Relaxed structures from a DFT study of one Au atom on free-standing monolayer 1H-TaS2 with one S vacancy in the upper face

They can include metastable forms and reference structures, such as a clean host or a free molecule. Learned potentials proposed many of the starting structures, and made any amorphous part.

A slab (AuS31Ta16), relaxed in rev-vdW-DF2:
48
Lattice="13.3021 0 0 -6.6511 11.52 0 0 0 17" pbc="T T F"
Au -0.002 0.001 6.794
S -1.645 2.885 7.042
S 1.641 2.882 7.042
S 4.997 2.889 7.025
S 8.296 2.891 7.031
S -0.002 5.747 7.035
S 6.649 5.748 7.025
S -1.68 8.649 7.04
S 1.674 8.649 7.036
S -4.98 8.655 7.045
S 4.976 8.657 7.043
S -3.335 11.505 7.045
S 3.332 11.501 7.043
S 6.649 0.005 7.085
S 3.325 5.761 7.077
S 9.971 5.76 7.084
Ta 4.953 1.003 8.613
Ta 8.35 1.001 8.612
Ta 0.003 3.846 8.619
Ta 3.343 3.796 8.608
Ta 6.644 3.844 8.611
Ta 9.96 3.789 8.612
Ta -1.625 6.738 8.61
Ta 1.629 6.739 8.608
Ta 5.035 6.726 8.609
Ta 8.259 6.728 8.613
Ta -3.325 9.599 8.621
Ta 0.003 9.558 8.61
Ta 3.322 9.594 8.62
Ta 1.768 1.024 8.654
Ta 11.526 1.027 8.651
Ta 6.649 9.477 8.655
S 13.298 0.002 10.036
S 6.649 0.003 10.137
S 3.324 5.76 10.138
S 9.972 5.761 10.138
S -1.657 2.901 10.205
S 1.655 2.901 10.204
S 4.996 2.89 10.193
S 8.295 2.891 10.189
S 6.646 5.748 10.193
S -0.001 5.756 10.189
S -4.971 8.638 10.206
S -1.672 8.645 10.187
S 1.666 8.642 10.189
S 4.967 8.635 10.205
S -3.316 11.506 10.205
S 3.31 11.505 10.204

A slab (AuS31Ta16), relaxed in rev-vdW-DF2:
48
Lattice="13.3021 0 0 -6.6511 11.52 0 0 0 17" pbc="T T F"
Au 3.286 9.578 6.177
S 3.407 0.01 7.603
S 9.952 0.162 7.554
S 1.711 2.948 7.601
S 5.04 2.916 7.635
S 8.316 2.942 7.634
S -1.636 2.975 7.603
S 6.7 5.741 7.633
S 5.115 8.548 7.552
S -4.893 8.621 7.602
S 1.567 8.585 7.624
S 6.673 0.04 7.676
S -3.296 5.78 7.698
S 0.02 5.753 7.654
S 3.371 5.764 7.678
S -1.657 8.659 7.656
S 0.038 0.032 8.236
Ta 3.369 9.629 9.115
Ta 4.997 1.042 9.227
Ta 8.349 1.048 9.211
Ta 1.95 1.12 9.169
Ta 11.46 1.147 9.161
Ta 0.048 3.843 9.215
Ta 3.392 3.805 9.229
Ta 9.969 3.816 9.226
Ta 6.67 3.857 9.23
Ta -1.603 6.748 9.232
Ta 1.683 6.705 9.218
Ta 5.083 6.717 9.212
Ta 8.293 6.727 9.226
Ta 6.731 9.359 9.157
Ta -3.289 9.634 9.218
Ta 0.001 9.624 9.216
S 1.74 8.685 10.698
S 4.994 8.697 10.72
S 3.367 11.504 10.722
S 3.346 0.008 10.806
S 6.684 0.035 10.757
S -1.612 2.902 10.801
S 1.675 2.892 10.808
S 5.031 2.91 10.823
S 8.33 2.912 10.814
S -3.296 5.781 10.764
S 0.037 5.762 10.795
S 3.372 5.777 10.758
S 6.682 5.767 10.816
S -4.945 8.679 10.801
S -1.639 8.67 10.795

A slab (AuS31Ta16), relaxed in rev-vdW-DF2:
48
Lattice="13.3021 0 0 -6.6511 11.52 0 0 0 17" pbc="T T F"
S -1.657 2.901 6.796
S 1.655 2.901 6.796
S 4.996 2.89 6.808
S 8.295 2.892 6.811
S 6.646 5.748 6.807
S -0.001 5.756 6.811
S -4.971 8.638 6.794
S -1.672 8.645 6.813
S 1.666 8.643 6.811
S 4.967 8.635 6.795
S -3.316 11.506 6.795
S 3.311 11.504 6.797
S 6.649 0.003 6.863
S 3.324 5.761 6.862
S 9.972 5.761 6.862
S 13.298 0.002 6.965
Ta 1.768 1.024 8.346
Ta 6.649 9.476 8.345
Ta 4.953 1.003 8.387
Ta 8.351 1.001 8.388
Ta 11.526 1.027 8.351
Ta 0.003 3.846 8.381
Ta 3.342 3.796 8.392
Ta 6.644 3.844 8.389
Ta 9.96 3.789 8.388
Ta -1.625 6.737 8.39
Ta 1.629 6.739 8.392
Ta 5.035 6.726 8.392
Ta 8.259 6.728 8.387
Ta -3.325 9.599 8.379
Ta 0.003 9.558 8.39
Ta 3.322 9.594 8.381
S 6.649 0.005 9.916
S 3.325 5.76 9.924
S 9.971 5.76 9.916
S -1.644 2.885 9.959
S 1.642 2.882 9.958
S 4.997 2.888 9.975
S 8.296 2.891 9.969
S -0.002 5.747 9.966
S 6.648 5.748 9.975
S -1.68 8.649 9.96
S 1.674 8.649 9.965
S -4.98 8.656 9.955
S 4.977 8.657 9.957
S -3.335 11.504 9.955
S 3.331 11.501 9.958
Au -0.001 -0.001 10.206

A slab (AuS31Ta16), relaxed in rev-vdW-DF2:
48
Lattice="13.3021 0 0 -6.6511 11.52 0 0 0 17" pbc="T T F"
S 5.986 11.14 6.286
S 4.784 8.383 6.831
S 2.999 11.471 6.834
S -1.612 3.008 6.904
S -4.85 8.624 6.899
S 9.971 5.756 7.042
S 1.502 8.551 6.999
S 6.495 0.022 7.146
S 8.294 2.92 7.116
S 3.266 5.619 7.148
S 0.009 5.716 7.116
S 6.677 5.725 7.117
S -1.695 8.676 7.112
S 4.99 2.88 7.245
S 3.308 0.098 7.474
S 1.736 2.826 7.47
Au 0.78 0.461 8.029
Ta 6.546 9.455 8.042
Ta 11.451 0.943 8.054
Ta 3.195 9.524 8.438
Ta 8.224 0.947 8.618
Ta 10.015 3.851 8.603
Ta -1.67 6.723 8.616
Ta 4.936 6.655 8.618
Ta 8.345 6.755 8.603
Ta 6.632 3.831 8.747
Ta 1.675 6.725 8.665
Ta 0.007 9.611 8.667
Ta -0.029 3.881 8.756
Ta -3.297 9.556 8.756
Ta 5.094 1.066 8.914
Ta 3.474 3.878 8.913
Ta 2.362 1.367 9.714
S 5.063 8.801 9.891
S 3.495 11.505 9.896
S 11.657 2.629 10.022
S 8.103 8.791 10.016
S 8.42 2.88 10.193
S -0.039 5.817 10.237
S 9.963 5.752 10.175
S 6.705 5.857 10.193
S -1.631 8.581 10.242
S 1.713 8.671 10.183
S 3.359 5.903 10.319
S 0.137 11.481 10.324
S 5.141 2.968 10.5
S 1.599 3.288 10.714
S -3.014 11.261 10.713

A slab (AuS31Ta16), relaxed in rev-vdW-DF2:
48
Lattice="13.3021 0 0 -6.6511 11.52 0 0 0 17" pbc="T T F"
S -1.603 3.284 6.287
S 3.005 11.266 6.287
S 8.162 2.967 6.5
S -3.359 5.902 6.681
S -0.14 11.478 6.681
S 4.879 2.882 6.809
S 0.035 5.815 6.761
S 3.336 5.754 6.827
S 6.594 5.853 6.809
S 1.633 8.582 6.761
S -1.72 8.673 6.811
S 1.637 2.63 6.981
S 5.192 8.787 6.981
S -5.064 8.798 7.105
S -3.501 11.507 7.105
Ta 10.929 1.37 7.29
Ta 8.194 1.068 8.092
Ta 9.823 3.89 8.091
Ta 0.022 3.882 8.248
Ta 3.3 9.56 8.248
Ta 6.681 3.823 8.257
Ta -1.668 6.73 8.333
Ta -0.011 9.6 8.333
Ta 5.071 0.949 8.382
Ta 3.283 3.849 8.396
Ta 1.656 6.724 8.385
Ta 8.365 6.653 8.381
Ta 4.959 6.752 8.397
Ta -3.187 9.52 8.559
Ta 1.841 0.941 8.949
Ta 6.756 9.455 8.948
Au 12.512 0.456 8.973
S 9.984 0.099 9.531
S 11.558 2.825 9.531
S 8.311 2.881 9.765
S 6.8 0.018 9.853
S 5.003 2.921 9.884
S 10.036 5.622 9.853
S -0.016 5.716 9.889
S 6.622 5.726 9.884
S 1.693 8.676 9.888
S 3.328 5.759 9.955
S -1.511 8.553 10.007
S 1.605 3.007 10.097
S 4.849 8.626 10.097
S -4.789 8.384 10.165
S -3.005 11.475 10.165
S -5.992 11.139 10.713

A slab (AuS31Ta16), relaxed in rev-vdW-DF2:
48
Lattice="13.3021 0 0 -6.6511 11.52 0 0 0 17" pbc="T T F"
Au 6.657 9.435 6.171
S -4.742 8.526 7.518
S 4.743 8.53 7.512
S 3.368 0.03 7.604
S 9.927 0.032 7.607
S -1.671 2.925 7.627
S 1.662 2.924 7.624
S 5 2.896 7.628
S 8.289 2.896 7.628
S 6.642 5.715 7.563
S -1.626 8.66 7.646
S 1.626 8.663 7.644
S 6.647 0.033 7.7
S -3.301 5.729 7.661
S 0.002 5.747 7.651
S 3.298 5.729 7.661
S -0.008 0.065 8.356
Ta 6.653 9.295 8.956
Ta 5.034 6.694 9.15
Ta 8.259 6.681 9.146
Ta 4.966 1.035 9.236
Ta 8.332 1.038 9.236
Ta 1.928 1.122 9.227
Ta 11.367 1.128 9.234
Ta -0.003 3.839 9.226
Ta 3.363 3.797 9.224
Ta 9.927 3.796 9.222
Ta 6.645 3.857 9.203
Ta -1.638 6.735 9.21
Ta 1.647 6.742 9.21
Ta -3.302 9.636 9.171
Ta 0.002 9.616 9.238
Ta 3.311 9.638 9.169
S 8.274 8.687 10.649
S 3.345 5.789 10.735
S 9.952 5.791 10.73
S 5.03 8.692 10.654
S 6.647 0.03 10.774
S -1.657 2.922 10.829
S 1.646 2.915 10.828
S 5.011 2.918 10.814
S 8.28 2.919 10.813
S 0.001 5.77 10.783
S 6.644 5.774 10.767
S -1.691 8.66 10.772
S 1.692 8.663 10.774
S -3.336 11.5 10.821
S 3.327 11.499 10.822

A slab (AuS31Ta16), relaxed in rev-vdW-DF2:
48
Lattice="13.3021 0 0 -6.6511 11.52 0 0 0 17" pbc="T T F"
S -0.004 0.764 6.285
S -1.783 3.184 6.835
S 1.782 3.182 6.83
S -3.244 11.404 6.898
S 3.241 11.41 6.903
S 6.651 0.003 7.041
S -0.004 5.941 6.999
S 5.031 2.872 7.117
S 8.269 2.876 7.114
S 3.416 5.879 7.149
S 9.881 5.882 7.147
S -1.711 8.647 7.112
S 1.706 8.652 7.115
S 6.652 5.755 7.244
S 5.072 8.598 7.467
S 8.22 8.604 7.475
Ta 1.734 1.12 8.04
Au 6.637 10.611 8.026
Ta 11.56 1.13 8.056
Ta 0.001 3.991 8.438
Ta 4.974 0.911 8.603
Ta 8.325 0.92 8.601
Ta 3.355 3.913 8.618
Ta 9.943 3.921 8.619
Ta -0.007 9.6 8.616
Ta 6.65 3.858 8.746
Ta -1.667 6.708 8.668
Ta 1.662 6.707 8.666
Ta -3.272 9.594 8.757
Ta 3.277 9.602 8.755
Ta 5.029 6.569 8.912
Ta 8.275 6.572 8.914
Ta 6.651 8.787 9.713
S -1.565 2.74 9.896
S 1.56 2.732 9.89
S 3.089 0.104 10.016
S 10.201 0.107 10.021
S 6.653 0.013 10.174
S 4.931 2.782 10.192
S 8.367 2.786 10.193
S -0.002 5.698 10.185
S -1.595 8.64 10.244
S 1.595 8.645 10.237
S -3.222 5.658 10.324
S 3.218 5.657 10.317
S 6.651 5.581 10.498
S -4.607 8.498 10.715
S 4.605 8.49 10.712

A slab (S31Ta16), relaxed in rev-vdW-DF2:
47
Lattice="13.3021 0 0 -6.6511 11.52 0 0 0 17" pbc="T T F"
S 3.371 0.027 6.894
S 9.924 0.028 6.902
S 5.004 2.936 6.93
S 8.28 2.934 6.93
S -1.682 2.967 6.903
S 1.673 2.97 6.892
S -0.002 5.787 6.95
S 6.641 5.772 6.93
S -4.956 8.642 6.893
S 4.946 8.642 6.89
S -1.672 8.683 6.948
S 1.668 8.683 6.948
S 6.647 0.043 6.992
S -3.333 5.796 6.992
S 3.321 5.799 6.991
S -0.005 0.041 7.616
Ta 1.921 1.149 8.459
Ta 4.968 1.056 8.519
Ta 8.33 1.059 8.521
Ta 11.373 1.148 8.476
Ta 3.359 3.836 8.521
Ta 9.929 3.829 8.52
Ta 0 3.871 8.503
Ta 6.643 3.88 8.519
Ta 5.04 6.75 8.52
Ta 8.251 6.746 8.517
Ta -1.639 6.771 8.522
Ta 1.634 6.775 8.525
Ta 6.647 9.337 8.456
Ta -3.326 9.636 8.5
Ta 0.001 9.609 8.523
Ta 3.33 9.639 8.502
S 3.308 0.019 10.089
S 6.646 0.042 10.052
S 9.978 0.017 10.097
S -1.646 2.925 10.096
S 1.637 2.917 10.094
S 4.998 2.931 10.11
S 8.286 2.931 10.109
S -3.334 5.798 10.05
S -0.004 5.774 10.087
S 3.322 5.799 10.055
S 6.642 5.78 10.108
S -4.983 8.701 10.087
S -1.686 8.689 10.084
S 1.68 8.691 10.088
S 4.976 8.701 10.093
